Relaxed structures: amorphous Co60B28Ni12

A learned potential made each cell by melting and quenching, and DFT then relaxed it at 0 K.

A cell of the glass, with its volume free (28 B, 60 Co and 12 Ni atoms), relaxed in r2SCAN:
100
Lattice="9.7559 0 0 0 9.7559 0 0 0 9.7559" pbc="T T T"
Co 3.849 3.863 0.013
Co 1.532 4.381 0.07
Co 8.289 1.383 0.246
Co 7.188 4.976 0.254
Co 0.142 9.239 0.287
B 3.058 5.755 0.472
Co 7.272 8.847 0.583
Co 9.2 3.632 0.723
Co 8.786 7.009 0.921
Ni 2.607 9.718 0.909
Co 5.032 2.208 1.123
Co 4.937 8.892 1.066
Ni 1.541 7.328 1.226
Co 2.655 2.404 1.441
Co 7.117 3 1.618
Co 0.489 1.438 1.803
B 8.333 5.197 1.806
Co 6.413 6.722 1.803
B 1.014 3.473 1.937
Co 5.159 4.546 1.954
Co 3.928 6.825 1.962
Ni 2.735 4.698 2.214
Co 6.461 0.654 2.314
B 1.203 9.357 2.269
B 8.316 1.398 2.443
Co 0.393 5.334 2.537
B 6.869 8.445 2.546
Co 8.763 9.171 2.512
B 2.867 8.466 2.6
Co 4.036 0.951 2.707
B 3.748 3.09 3.003
B 2.2 6.459 2.995
Co 9 3.074 3.199
Ni 7.22 4.721 3.341
Co 8.438 6.83 3.392
Co 4.975 8.498 3.388
Co 5.661 2.791 3.592
Ni 1 7.999 3.706
Co 1.58 3.145 3.859
Ni 5.417 6.121 3.94
Co 0.301 0.792 3.988
Co 2.824 9.63 4.346
Co 7.645 1.283 4.449
Co 3.352 7.173 4.503
B 9.099 8.857 4.477
Co 3.68 4.558 4.559
Co 7.12 8.439 4.564
Co 5.341 0.656 4.678
Co 1.391 5.792 4.693
B 7.572 3.322 4.828
B 5.953 4.363 4.905
Co 9.204 4.682 4.893
Co 3.569 2.234 4.967
B 1.706 1.513 5.133
Co 7.27 5.981 5.427
B 4.309 8.822 5.413
B 1.676 7.494 5.673
Co 9.517 2.408 5.762
Co 9.263 7.333 5.784
Co 5.99 2.606 5.98
Co 1.145 9.423 6.022
B 2.866 5.912 6.115
Ni 5.443 7.417 6.076
Co 8.486 9.612 6.21
Ni 1.689 4.119 6.335
Ni 5.11 5.009 6.557
B 7.328 7.76 6.573
Ni 3.817 0.502 6.749
B 9.586 5.065 6.81
Co 6.257 9.749 6.766
Co 7.738 4.126 6.871
Co 3.231 7.88 6.916
Co 1.798 1.794 7.084
Co 3.871 3.162 7.114
Co 1.135 6.466 7.329
B 0.42 8.358 7.524
B 5.228 1.711 7.579
Co 7.598 1.872 7.61
B 4.681 6.626 7.747
Co 6.825 6.136 7.794
Co 9.604 0.677 7.962
Co 0.035 3.267 8.021
Co 3.126 5.393 8.066
B 2.261 3.399 8.282
Co 8.367 8.025 8.259
Co 2.023 9.461 8.332
Co 5.722 8.203 8.53
B 7.638 0.072 8.554
Co 5.864 3.404 8.592
Co 9.152 5.474 8.758
B 4.055 9.455 8.901
Co 3.538 1.633 8.959
B 7.914 3.388 8.961
B 0.399 7.385 9.082
Ni 5.873 0.811 9.199
B 1.684 6.271 9.218
Ni 3.417 7.6 9.327
Co 1.182 1.837 9.444
Co 5.1 5.883 9.593
B 7.062 6.963 9.587

A cell of the glass, with its volume free (28 B, 60 Co and 12 Ni atoms), relaxed in r2SCAN:
100
Lattice="9.7505 0 0 0 9.7505 0 0 0 9.7505" pbc="T T T"
B 4.924 3.534 0.035
B 9.528 9.256 0.045
Co 1.668 0.182 0.227
B 9.628 1.5 0.154
Co 8.639 5.899 0.201
Co 5.207 7.76 0.206
B 9.653 3.524 0.326
Co 6.943 4.121 0.266
Co 2.915 3.929 0.408
Co 4.734 5.481 0.399
B 6.363 9.285 0.522
Co 5.979 1.908 0.667
Co 0.696 7.674 0.906
Co 0.921 5.128 1.155
Co 7.94 8.082 1.184
Co 3.044 8.037 1.266
Ni 1.259 2.383 1.397
B 2.871 5.859 1.444
Co 4.632 0.012 1.473
Co 8.349 2.403 1.558
B 8.597 4.491 1.622
Ni 6.822 5.957 1.909
Co 9.542 0.159 1.967
Co 7.075 0.372 2.162
Ni 5.27 4.059 2.174
Co 3.982 2.172 2.344
Co 2.323 0.382 2.407
Co 4.408 6.372 2.597
B 6.326 2.29 2.661
Co 2.528 4.319 2.731
Co 9.174 6.255 2.7
Co 5.995 8.095 2.719
B 0.37 8.093 2.844
Co 0.127 3.815 3.086
Co 1.979 6.815 3.079
B 2.091 2.364 3.186
Co 7.492 3.974 3.303
Co 3.699 8.599 3.575
Co 5.289 0.617 3.732
B 7.525 6.884 3.705
Co 0.348 1.498 3.827
Co 8.366 8.679 3.762
Ni 7.657 1.585 4.064
B 3.506 3.139 4.079
B 1.209 5.256 4.125
Co 1.372 9.095 4.285
Ni 5.475 3.039 4.363
Co 6.094 5.7 4.381
B 4.385 7.019 4.542
Co 3.04 1.166 4.612
Ni 3.589 5.133 4.669
B 8.968 2.963 4.785
Co 0.28 7.028 4.766
Co 1.644 3.354 4.869
Co 8.761 5.073 5.043
Co 5.985 8.386 5.017
B 7.621 9.682 5.323
Ni 2.589 7.435 5.609
Ni 7.79 7.184 5.802
Co 4.095 9.293 5.945
Ni 6.001 1.155 6.032
B 5.24 4.431 6.037
Co 3.801 3.057 6.076
Co 7.135 3.514 6.15
Co 9.574 8.959 6.123
Co 1.201 1.412 6.201
Ni 1.675 5.281 6.204
Co 8.507 1.497 6.29
B 6.649 5.583 6.333
B 1.923 9.217 6.324
Co 4.733 6.406 6.371
Co 9.64 3.518 6.658
B 4.237 1.317 6.917
B 1.929 3.405 6.936
Co 0.043 6.608 7.031
B 2.874 6.429 7.328
Co 7.38 9.279 7.267
Co 8.126 5.232 7.711
B 7.05 1.453 7.815
Co 2.698 0.493 7.85
B 3.194 2.455 7.858
Co 3.43 4.551 7.91
Ni 6.367 7.262 7.878
Co 3.791 8.121 7.92
Co 5.413 2.632 8.018
Co 0.041 0.47 8.055
Co 5.823 4.902 8.051
Co 1.415 8.183 8.112
B 4.415 6.348 8.389
Co 5.376 0.187 8.514
Co 0.745 4.679 8.533
Co 8.386 2.789 8.577
Co 8.673 7.929 8.577
Ni 1.333 2.412 8.668
B 0.519 6.547 9.043
Co 2.495 6.31 9.322
Co 7.831 0.551 9.524
B 3.562 9.319 9.503
B 6.686 6.185 9.564
Co 3.614 1.735 9.733

A cell of the glass, with its volume free (28 B, 60 Co and 12 Ni atoms), relaxed in r2SCAN:
100
Lattice="9.7593 0 0 0 9.7593 0 0 0 9.7593" pbc="T T T"
B 8.659 8.094 0.019
B 8.25 2.342 0.088
B 5.956 4.768 0.204
Ni 8.775 0.432 0.338
Co 3.757 4.949 0.354
Co 1.664 0.61 0.58
Co 2.297 2.886 0.576
B 6.453 0.274 0.996
Ni 4.404 0.989 1.192
Co 6.643 2.25 1.312
Co 7.75 4.286 1.306
Co 0.514 8.329 1.313
Co 0.419 4.582 1.534
B 6.35 6.043 1.462
Ni 1.945 6.361 1.54
Co 5.256 8.495 1.54
Co 8.37 6.532 1.551
Ni 9.395 2.274 1.721
B 4.051 2.877 1.662
Co 2.933 8.775 1.859
Ni 7.857 8.819 1.969
Co 5.423 4.227 2.123
Ni 4.416 6.399 2.284
Co 2.909 4.279 2.502
B 1.304 3.113 2.587
Co 2.538 1.542 2.76
Co 0.327 0.257 2.906
Co 6.493 0.721 3.018
B 8.804 4.928 3.057
B 2.717 6.287 3.318
B 8.476 1.479 3.358
Co 4.434 0.04 3.538
Co 6.944 5.582 3.454
Co 1.435 7.768 3.494
Co 6.245 7.808 3.522
Co 4.648 2.506 3.592
Co 7.204 3.11 3.599
Co 8.89 7.238 3.576
B 2.29 9.54 3.841
Co 1.02 5.292 3.913
Co 9.645 3.136 3.96
B 5.607 4.188 4.292
Co 3.808 7.73 4.26
Co 8.095 9.427 4.397
Co 2.218 3.195 4.577
Co 3.68 5.124 4.568
B 0.27 8.836 4.626
B 6.049 9.218 4.927
Co 1.014 1.114 5.026
B 2.226 6.643 5.095
Co 3.349 1.081 5.246
Co 8.668 4.958 5.196
Co 5.914 1.447 5.324
Co 8.404 1.755 5.453
Co 7.557 7.275 5.509
B 5.41 7.626 5.498
Co 0.227 6.9 5.612
Ni 5.691 5.709 5.656
Co 2.049 8.7 5.77
Co 4.446 3.294 5.923
Co 6.833 3.696 6.062
B 2.628 2.446 6.428
Ni 1.909 5.003 6.383
Co 4.492 9.137 6.384
Co 0.677 2.993 6.489
Co 9.518 9.304 6.477
Co 3.604 6.932 6.644
B 3.9 4.998 6.654
Ni 7.096 9.589 6.788
B 8.566 3.262 6.897
B 7.158 1.994 7.046
B 7.225 5.618 7.091
Co 4.409 1.432 7.505
Co 9.296 5.078 7.549
Ni 6.005 7.374 7.45
Co 1.915 0.916 7.588
B 5.705 2.9 7.586
Co 1.342 6.998 7.563
Co 8.553 7.415 7.644
B 2.673 8.616 7.658
Co 8.889 1.425 7.878
Co 3.089 3.457 8.042
Co 5.376 4.893 7.99
B 5.544 9.407 8.032
B 3.294 5.597 8.19
B 8.451 9.286 8.345
Co 7.457 3.608 8.586
Co 0.702 8.922 8.698
Co 6.571 1.22 8.856
Co 0.26 3.006 9.031
Co 3.887 9.32 9.021
Ni 1.574 4.949 9.07
B 3.299 1.524 9.164
Co 7.376 6.026 9.164
Co 2.781 7.243 9.356
Ni 6.784 8.591 9.398
Co 4.929 2.932 9.545
B 9.062 4.743 9.584
Co 0.149 6.59 9.555
Co 5.091 6.834 9.674

A cell of the glass, with its volume free (28 B, 60 Co and 12 Ni atoms), relaxed in r2SCAN:
100
Lattice="9.7476 0 0 0 9.7476 0 0 0 9.7476" pbc="T T T"
Co 4.975 2.291 0.093
Co 6.132 4.675 0.116
Co 2.866 0.724 0.206
Co 1.802 6.273 0.183
Co 7.262 8.564 0.24
B 2.212 2.58 0.274
Co 3.428 4.269 0.41
B 7.72 6.244 0.527
Co 8.424 3.282 0.644
Co 5.028 9.384 0.772
Co 9.295 9.469 0.946
Co 7.152 1.103 1.127
Co 9.596 5.315 1.155
B 0.723 7.695 1.196
B 6.553 3.049 1.314
Co 2.921 8.003 1.29
Co 5.974 6.952 1.458
B 1.451 1.172 1.582
Co 0.967 3.293 1.676
B 2.071 4.934 1.74
Co 3.207 2.404 1.991
Co 7.428 5.012 2.063
Ni 8.649 7.346 2.137
Co 9.194 1.656 2.251
Co 5.024 3.811 2.273
Co 3.745 5.924 2.357
Co 5.288 1.437 2.486
B 4.586 8.325 2.525
Co 3.271 0.156 2.558
Co 6.586 8.935 2.608
Ni 1.106 9.009 2.712
Co 1.271 6.412 2.776
B 5.683 5.562 2.89
Ni 7.23 2.807 3.242
Co 9.32 4.054 3.502
Co 8.666 9.534 3.466
Co 1.459 1.61 3.575
Ni 2.539 4.024 3.551
B 6.772 0.971 3.81
B 9.226 6.007 3.77
Ni 3.013 7.808 3.803
B 3.473 1.482 4.02
Ni 5.424 7.196 3.953
Co 7.104 5.202 4.313
B 2.958 5.896 4.336
Co 7.85 7.378 4.432
Co 4.911 9.651 4.44
Co 4.772 4.838 4.615
B 6.96 9.202 4.634
Co 5.059 2.508 4.659
B 0.948 3.224 4.701
Co 0.413 7.69 4.684
B 0.506 0.081 4.758
Co 9.091 1.855 4.786
Co 1.152 5.277 5.066
Ni 2.443 9.72 5.06
Ni 2.589 2.442 5.611
B 2.139 7.044 5.642
Co 7.593 3.365 5.723
B 5.183 6.454 5.755
Co 6.661 1.087 5.867
Co 8.807 5.346 5.877
Co 8.624 9.341 5.91
Co 3.934 8.051 6.022
B 3.951 3.662 6.231
Co 6.347 8.108 6.157
B 5.719 3.544 6.387
Co 3.344 5.637 6.398
B 5.007 9.743 6.607
Co 0.934 1.022 6.723
Co 0.366 3.44 6.714
Co 6.539 5.366 6.71
Co 1.02 8.449 6.824
Ni 8.584 7.268 7.033
B 2.276 4.12 7.069
Co 8.499 1.667 7.197
Ni 4.805 1.924 7.172
Co 0.95 5.942 7.398
Co 3.031 0.045 7.458
B 4.863 6.497 7.501
B 7.239 8.538 7.887
Co 2.819 7.386 7.955
Co 2.732 2.429 8.119
Co 4.624 4.313 8.066
Co 6.856 3.128 8.194
Co 5.157 8.425 8.197
Co 9.006 9.42 8.293
Co 8.553 5.011 8.376
B 2.776 5.316 8.409
Co 6.576 0.655 8.498
B 9.075 3.05 8.521
Co 6.718 6.665 8.623
B 4.504 0.594 8.72
Ni 1.099 4.05 9.029
B 8.292 1.502 9.242
Co 1.374 8.774 9.225
B 3.529 8.727 9.26
Ni 0.565 1.586 9.358
Co 9.236 7.185 9.352
Co 4.368 6.483 9.583
